Relaxed surfaces of Al13Zr5Ge2 (I4/m)

Miller indices refer to the conventional cell with roughly a = 8.8 Å, c = 9.0 Å. A slab's termination, or an adsorbate's site, needn't be the most stable one. Unless it was free, the lattice is the bulk crystal's, which may come from another functional.

A (132) slab (65 Al, 10 Ge and 25 Zr atoms), relaxed in r2SCAN:
100
Lattice="7.6534 0 0 -2.7133 19.101 0 0 0 24.5352" pbc="T T F"
Al -1.09 9.354 7.382
Al -0.73 16.942 7.353
Al 5.685 1.98 7.501
Al 2.276 5.638 7.499
Al 2.586 13.533 7.536
Al -0.021 14.074 7.488
Zr 4.935 15.029 7.53
Al 2.1 16.149 7.512
Al 3.124 2.692 7.572
Zr 0.401 3.523 7.639
Al 5.306 4.632 7.626
Al -0.41 6.445 7.595
Zr 4.5 7.421 7.598
Al 1.673 8.384 7.594
Zr 0.973 11.208 7.624
Al 5.784 12.139 7.566
Al 4.143 17.874 7.568
Zr 1.286 18.881 7.559
Ge 1.344 0.732 7.676
Ge 3.696 10.122 7.699
Zr 7.066 0.665 9.777
Zr 3.872 12.056 9.781
Al -1.738 13.92 9.834
Al 5.177 16.823 9.847
Al 4.239 1.528 9.914
Al 1.548 2.489 9.931
Zr 3.515 4.442 9.936
Al 0.674 5.373 9.921
Al 5.523 6.377 9.924
Al 2.709 7.275 9.932
Zr -0.125 8.242 9.918
Al -0.906 11.065 9.888
Ge 1.067 12.962 9.911
Al 3.175 14.988 9.875
Zr 0.31 15.84 9.877
Al 2.356 17.777 9.885
Al -0.449 18.717 9.91
Ge 6.327 3.499 9.954
Al 4.73 9.168 9.958
Al 1.957 10.03 9.956
Al 5.284 0.487 12.245
Zr -0.681 12.937 12.205
Al 4.139 13.842 12.215
Ge -1.481 15.76 12.23
Al 0.56 17.676 12.25
Al -2.274 18.69 12.182
Zr 2.47 1.438 12.268
Al 7.31 2.389 12.29
Al 1.666 4.301 12.285
Zr 6.485 5.242 12.28
Ge 3.708 6.217 12.305
Al 0.826 7.156 12.279
Al 5.741 8.135 12.321
Zr 2.908 9.04 12.33
Al 0.096 10.045 12.275
Al 4.94 10.989 12.268
Al 2.131 11.932 12.26
Al 1.401 14.822 12.256
Zr 3.395 16.735 12.255
Al 4.5 3.287 12.353
Al 3.392 0.388 14.604
Al 0.701 1.348 14.621
Al 2.676 3.26 14.625
Al -0.129 4.2 14.65
Ge 1.159 9.015 14.624
Al 3.133 10.912 14.648
Al 0.27 11.947 14.579
Al 5.15 12.809 14.577
Zr 2.352 13.735 14.617
Al -0.482 14.702 14.603
Al 4.357 15.6 14.611
Al 1.552 16.604 14.614
Zr -1.289 17.535 14.599
Ge 3.553 18.478 14.581
Al 4.703 5.154 14.689
Zr 1.917 6.138 14.659
Al -0.948 6.989 14.661
Al 3.964 8.057 14.701
Zr 5.528 2.212 14.758
Zr 6.008 9.921 14.754
Ge -1.469 11.855 16.836
Ge 3.597 2.144 16.859
Zr 1.254 10.769 16.911
Al 0.554 13.593 16.942
Zr 5.38 14.556 16.937
Al 2.636 15.532 16.94
Al 4.574 17.345 16.909
Zr 1.826 18.454 16.897
Al 1.816 0.184 16.964
Al 6.909 0.897 17.034
Zr 0.94 3.096 16.976
Al 5.737 4.104 16.967
Al 0.126 5.828 17.023
Zr 4.946 6.948 17.005
Al 2.248 7.904 17.047
Al -0.359 8.444 16.999
Al 4.096 9.838 16.969
Al -0.049 16.339 17.036
Al 2.957 5.035 17.183
Al 3.317 12.623 17.153

A (110) slab (52 Al, 8 Ge and 20 Zr atoms), relaxed in r2SCAN:
80
Lattice="8.9073 0 0 0 12.4481 0 0 0 27.4481" pbc="T T F"
Ge 6.896 3.124 7.743
Ge 6.465 9.348 7.743
Al 5.307 5.015 8.012
Al 8.054 11.239 8.012
Zr 8.782 5.044 8.172
Zr 4.579 11.269 8.172
Al 2.346 0.621 8.808
Al 6.639 0.74 8.837
Al 2.107 6.845 8.808
Al 6.722 6.964 8.837
Al 0.298 2.456 9.234
Al 4.156 8.68 9.234
Zr 4.502 2.525 9.271
Zr 8.859 8.749 9.271
Al 2.161 4.369 9.932
Al 2.292 10.593 9.932
Al 6.748 4.341 10.135
Al 6.613 10.565 10.135
Zr 4.435 6.205 10.524
Zr 0.019 12.429 10.524
Al 4.477 0.037 10.644
Al 8.884 6.261 10.644
Al 2.248 1.89 11.203
Al 2.206 8.114 11.203
Al 6.711 1.875 11.256
Al 6.65 8.099 11.256
Al 4.387 3.751 11.759
Al 0.067 9.975 11.759
Zr 0.002 3.726 11.913
Zr 4.452 9.95 11.913
Al 2.2 5.613 12.419
Al 2.254 11.837 12.419
Al 6.674 5.64 12.519
Al 6.687 11.864 12.519
Al 0.027 1.165 13.054
Zr 4.465 1.305 13.137
Al 4.427 7.389 13.054
Zr 8.896 7.529 13.137
Ge 2.223 3.113 13.715
Ge 6.684 3.111 13.733
Ge 2.23 9.337 13.715
Ge 6.677 9.335 13.733
Zr 4.443 4.919 14.311
Zr 0.011 11.143 14.311
Al 8.88 5.059 14.394
Al 4.481 11.283 14.394
Al 2.233 0.584 14.929
Al 2.221 6.808 14.929
Al 6.707 0.611 15.029
Al 6.654 6.835 15.029
Zr 8.906 2.498 15.535
Zr 4.455 8.722 15.535
Al 4.521 2.473 15.689
Al 8.84 8.697 15.689
Al 2.197 4.349 16.192
Al 6.659 4.334 16.245
Al 2.257 10.573 16.192
Al 6.702 10.558 16.245
Al 4.43 6.187 16.804
Al 0.024 12.411 16.804
Zr 4.473 0.019 16.924
Zr 8.888 6.243 16.924
Al 2.159 1.883 17.313
Al 2.295 8.108 17.313
Al 6.746 1.855 17.516
Al 6.615 8.079 17.516
Zr 4.405 3.699 18.177
Al 8.61 3.768 18.214
Zr 0.048 9.923 18.177
Al 4.751 9.993 18.214
Al 2.268 5.484 18.611
Al 6.561 5.603 18.64
Al 2.186 11.708 18.611
Al 6.8 11.827 18.64
Zr 0.125 1.18 19.276
Zr 4.328 7.404 19.276
Al 3.6 1.209 19.436
Al 0.854 7.433 19.436
Ge 2.012 3.1 19.705
Ge 2.442 9.324 19.705

A (101) slab (26 Al, 4 Ge and 10 Zr atoms), relaxed in r2SCAN with the first 15 atoms held:
40
Lattice="7.6534 0 0 2.5917 7.2012 0 0 0 27.162" pbc="T T F"
Al 4.264 4.081 11.233
Zr 2.47 1.736 11.561
Al 3.267 6.593 11.888
Al 9.165 4.225 12.216
Al 7.31 1.893 12.5
Zr 8.091 6.732 12.785
Ge 6.297 4.426 13.126
Al 4.487 2.029 13.401
Al 5.276 6.953 13.761
Zr 3.52 4.578 14.083
Al 1.665 2.254 14.373
Al 10.123 7.116 14.691
Al 8.337 4.776 15.01
Zr 6.482 2.452 15.299
Al 4.726 0.077 15.621
Al 7.353 3.38 7.437
Zr 6.092 0.931 7.865
Al 6.831 5.886 8.167
Al 4.789 3.407 8.468
Al 3.318 1.126 8.779
Zr 3.981 6.123 9.069
Al 0.626 1.569 9.405
Al 2.22 3.798 9.377
Ge 8.88 6.249 9.996
Zr 7.088 3.923 10.344
Al 5.322 1.545 10.635
Al 6.034 6.439 10.9
Al 5.567 5.021 15.988
Ge 3.671 2.612 16.243
Zr 1.914 0.296 16.606
Al 2.736 5.103 16.806
Al 6.682 0.442 17.396
Al 8.342 2.69 17.361
Zr 7.635 5.283 17.885
Al 5.623 2.969 18.099
Al 4.076 0.605 18.653
Al 4.95 5.469 18.762
Zr 2.855 3.181 18.987
Ge 1.354 1.013 19.432
Al 2.484 6.102 19.375

A (121) slab (39 Al, 6 Ge and 15 Zr atoms), relaxed in r2SCAN with the first 22 atoms held:
60
Lattice="7.6534 0 0 -0.1217 12.5221 0 0 0 25.6428" pbc="T T F"
Zr 5.99 11.981 10.942
Ge 1.113 11.024 11.101
Al 3.982 10.115 11.308
Al 6.734 9.134 11.459
Zr 1.911 8.238 11.604
Al 4.726 7.264 11.832
Al 7.532 6.335 12.001
Al 2.684 5.406 12.169
Zr 5.499 4.432 12.398
Al 0.676 3.536 12.543
Al 3.429 2.554 12.694
Ge 6.297 1.645 12.901
Zr 1.42 0.689 13.06
Al 4.135 12.286 13.264
Al 6.957 11.316 13.496
Al 2.126 10.416 13.637
Zr 4.94 9.478 13.801
Al 0.1 8.539 13.964
Al 2.923 7.639 14.106
Al 5.745 6.669 14.338
Zr 0.928 5.744 14.542
Ge 3.705 4.788 14.701
Ge 6.122 4.652 7.691
Al 0.93 4.52 7.913
Al 4.389 2.755 8.048
Zr 7.164 1.995 8.099
Al 5.032 0.06 8.256
Al 2.316 0.89 8.298
Al 0.128 11.721 8.559
Zr 2.904 10.623 8.829
Al 5.622 9.78 8.949
Al 0.549 9.06 9.028
Zr 6.492 6.86 9.39
Ge 3.774 7.908 9.411
Al 4.353 5.138 9.733
Al 1.675 6.125 9.73
Zr 2.432 3.192 10.081
Al 7.226 4.103 10.141
Al 5.329 2.216 10.447
Al 0.507 1.3 10.528
Al 3.29 0.354 10.738
Al 6.559 3.885 14.886
Al 1.625 2.883 15.065
Zr 4.495 2.025 15.236
Al 7.283 1.023 15.43
Al 2.485 0.078 15.526
Al 5.158 11.64 15.862
Al 3.207 9.781 16.113
Zr 0.381 10.738 16.053
Ge 1.153 7.965 16.383
Al 6.033 8.698 16.418
Zr 3.834 6.975 16.627
Al 6.722 6.007 16.864
Al 4.697 4.216 17.141
Al 2.014 4.85 17.189
Zr 7.436 3.204 17.366
Al 2.612 2.174 17.514
Al 5.571 1.067 17.801
Al 0.63 0.471 17.902
Zr 3.172 11.892 18.004
